Relaxed structures from a DFT study of S on Si's site next to Se on Si's site in Si (Fd-3m)

They can include metastable forms, forms that only their symmetry keeps from distorting, and reference structures, such as a clean host or a free molecule. Many lattices were held, and may come from another functional. Learned potentials proposed many of the starting structures, and made any amorphous part.

A supercell with the defect (1 S, 1 Se and 214 Si atoms, charge +2), relaxed in r2SCAN:
216
Lattice="16.3327 0 0 0 0 16.3327 0 -16.3327 0" pbc="T T T"
Si 6.113 -15.655 0.675
Si 0.679 -15.649 0.686
Si 11.558 -15.648 0.697
Si 3.401 -12.935 0.678
Si 8.842 -12.929 0.686
Si 14.286 -12.92 0.697
Si 0.682 -10.204 0.686
Si 6.125 -10.211 0.678
Si 11.567 -10.204 0.686
Si 3.407 -7.493 0.668
Si 8.849 -7.487 0.678
Si 14.292 -7.474 0.676
Si 0.681 -4.766 0.676
Si 6.132 -4.769 0.669
Si 11.572 -4.763 0.68
Si 3.404 -2.043 0.675
Si 8.842 -2.044 0.686
Si 14.287 -2.041 0.686
Si 4.762 -14.292 2.04
Si 15.651 -14.289 2.046
Si 2.041 -11.578 2.042
Si 7.484 -11.568 2.043
Si 4.766 -8.852 2.036
Si 15.649 -8.851 2.037
Si 10.208 -8.845 2.043
Si 2.046 -6.136 2.024
Si 7.491 -6.126 2.036
Si 12.931 -6.121 2.042
Si 4.775 -3.406 2.025
Si 10.217 -3.399 2.043
Si 15.653 -3.406 2.035
Si 2.046 -0.68 2.035
Si 7.491 -0.677 2.036
Si 12.928 -0.679 2.046
Si 10.202 -14.286 2.054
Si 12.925 -11.563 2.054
Si 3.404 -15.659 3.4
Si 8.852 -15.655 3.414
Si 14.289 -15.65 3.403
Si 0.679 -12.94 3.413
Si 6.127 -12.937 3.4
Si 11.567 -12.929 3.414
Si 3.408 -10.221 3.395
Si 8.849 -10.211 3.402
Si 14.292 -10.213 3.414
Si 0.692 -7.506 3.383
Si 6.133 -7.495 3.394
Si 11.575 -7.488 3.401
Si 3.422 -4.783 3.374
Si 8.859 -4.769 3.395
Si 14.297 -4.765 3.401
Si 6.145 -2.052 3.383
Si 0.687 -2.049 3.388
Si 11.579 -2.041 3.414
Si 15.652 -6.158 4.73
Si 2.061 -3.42 4.72
Si 4.798 -0.68 4.729
Si 15.659 -0.687 4.746
Si 2.048 -14.303 4.774
Si 7.487 -14.292 4.766
Si 12.934 -14.294 4.771
Si 4.768 -11.577 4.759
Si 10.207 -11.568 4.77
Si 15.653 -11.585 4.779
Si 2.046 -8.863 4.751
Si 7.491 -8.851 4.761
Si 12.931 -8.847 4.767
Si 4.775 -6.135 4.752
Si 10.217 -6.128 4.76
Si 7.503 -3.406 4.752
Si 12.943 -3.407 4.776
Si 10.225 -0.681 4.78
Si 0.67 -15.679 6.132
Si 6.127 -15.659 6.123
Si 3.402 -12.933 6.125
Si 8.849 -12.935 6.126
Si 0.682 -10.212 6.122
Si 6.132 -10.22 6.119
Si 11.573 -10.21 6.126
Si 3.422 -7.515 6.105
Si 8.859 -7.493 6.12
Si 14.297 -7.488 6.124
Si 0.734 -4.835 6.054
Si 6.153 -4.783 6.105
Si 11.573 -4.763 6.126
Si 3.473 -2.093 6.054
Si 8.852 -2.043 6.123
Si 14.32 -2.032 6.134
Si 11.593 -15.649 6.151
Si 14.287 -12.953 6.15
Si 15.668 -3.523 7.369
Si 2.159 -0.694 7.369
Si 4.754 -14.303 7.479
Si 10.208 -14.291 7.493
Si 15.671 -14.314 7.528
Si 2.046 -11.566 7.481
Si 7.485 -11.578 7.487
Si 12.93 -11.569 7.494
Si 4.776 -8.863 7.481
Si 15.653 -8.853 7.482
Si 10.218 -8.845 7.487
Si 2.061 -6.169 7.466
Si 7.503 -6.136 7.481
Si 12.943 -6.114 7.48
Si 4.807 -3.42 7.466
Si 10.207 -3.406 7.482
Si 7.492 -0.681 7.481
Si 12.956 -0.699 7.53
Se 0.823 -2.188 8.704
Si 8.841 -15.649 8.848
Si 6.115 -12.94 8.848
Si 11.534 -12.896 8.848
Si 3.405 -10.212 8.846
Si 8.842 -10.204 8.845
Si 14.287 -10.203 8.848
Si 0.687 -7.501 8.84
Si 6.145 -7.506 8.836
Si 11.578 -7.476 8.849
Si 3.474 -4.835 8.793
Si 8.851 -4.766 8.846
Si 6.139 -2.049 8.84
Si 3.395 -15.679 8.857
Si 14.202 -15.56 8.907
Si 0.676 -12.909 8.851
Si 14.318 -4.757 8.859
Si 11.549 -2.037 8.852
Si 1.999 -14.314 10.188
Si 7.481 -14.289 10.209
Si 4.748 -11.585 10.207
Si 15.644 -11.556 10.216
Si 10.188 -11.549 10.22
Si 2.045 -8.853 10.207
Si 7.491 -8.851 10.211
Si 12.928 -8.843 10.209
Si 4.798 -6.158 10.208
Si 10.224 -6.108 10.207
Si 15.658 -6.144 10.202
Si 2.158 -3.523 10.192
Si 7.492 -3.406 10.207
Si 12.953 -3.36 10.189
Si 4.781 -0.687 10.201
Si 10.194 -0.673 10.216
Si 12.859 -14.221 10.258
S 15.353 -0.379 10.507
Si 0.668 -4.757 11.542
Si 3.394 -2.032 11.54
Si 6.124 -15.65 11.571
Si 11.527 -15.635 11.589
Si 3.377 -12.953 11.573
Si 8.83 -12.92 11.574
Si 14.271 -12.889 11.589
Si 0.679 -10.203 11.573
Si 6.113 -10.213 11.568
Si 11.557 -10.192 11.575
Si 3.403 -7.488 11.563
Si 8.851 -7.475 11.568
Si 14.287 -7.488 11.572
Si 6.126 -4.765 11.563
Si 11.591 -4.739 11.574
Si 8.841 -2.041 11.573
Si 0.62 -15.56 11.658
Si 14.201 -1.984 11.658
Si 4.756 -14.294 12.926
Si 10.18 -14.272 12.949
Si 2.034 -11.569 12.93
Si 7.473 -11.563 12.935
Si 12.911 -11.541 12.949
Si 4.76 -8.847 12.928
Si 10.202 -8.834 12.935
Si 15.65 -8.843 12.932
Si 2.047 -6.114 12.917
Si 7.485 -6.121 12.929
Si 12.933 -6.118 12.927
Si 4.752 -3.407 12.917
Si 10.207 -3.395 12.931
Si 15.671 -3.36 12.906
Si 1.997 -0.699 12.904
Si 7.481 -0.679 12.932
Si 15.602 -14.221 13.001
Si 12.859 -0.634 13.001
Si 3.376 -15.649 14.267
Si 8.83 -15.648 14.302
Si 14.271 -15.635 14.332
Si 0.679 -12.896 14.326
Si 6.114 -12.929 14.293
Si 11.558 -12.92 14.302
Si 3.401 -10.21 14.286
Si 8.841 -10.204 14.293
Si 14.285 -10.192 14.303
Si 0.678 -7.476 14.282
Si 6.126 -7.488 14.285
Si 11.566 -7.476 14.294
Si 3.401 -4.763 14.287
Si 8.847 -4.763 14.288
Si 14.286 -4.739 14.269
Si 0.675 -2.037 14.311
Si 6.113 -2.041 14.281
Si 11.533 -2.042 14.326
Si 2.04 -8.845 15.642
Si 4.767 -6.128 15.643
Si 15.653 -6.108 15.636
Si 7.484 -3.399 15.643
Si 4.747 -0.681 15.635
Si 2.034 -14.291 15.651
Si 7.473 -14.286 15.658
Si 12.911 -14.272 15.68
Si 4.758 -11.568 15.652
Si 10.2 -11.561 15.66
Si 15.64 -11.549 15.672
Si 7.484 -8.845 15.652
Si 12.924 -8.834 15.659
Si 10.206 -6.118 15.654
Si 2.045 -3.406 15.653
Si 12.929 -3.395 15.653
Si 10.188 -0.669 15.672
Si 15.644 -0.673 15.666
